Relaxed crystal structures

MoRu3 (P-6m2), relaxed in r2SCAN:
{"group": "P-6m2", "cell": {"a": 2.729, "c": 8.698}, "sites": [["Mo", "1a", 0, 0, 0], ["Ru", "1b", 0, 0, 0.5], ["Ru", "2h", "1/3", "2/3", 0.2559]]}

Mo3Si (Pm-3n), relaxed in r2SCAN:
{"group": "Pm-3n", "cell": {"a": 4.885}, "sites": [["Si", "2a", 0, 0, 0], ["Mo", "6c", 0.25, 0, 0.5]]}

MoRu3 (P-6m2), relaxed in LDA:
{"group": "P-6m2", "cell": {"a": 2.699, "c": 8.609}, "sites": [["Mo", "1a", 0, 0, 0], ["Ru", "1b", 0, 0, 0.5], ["Ru", "2h", "1/3", "2/3", 0.2556]]}
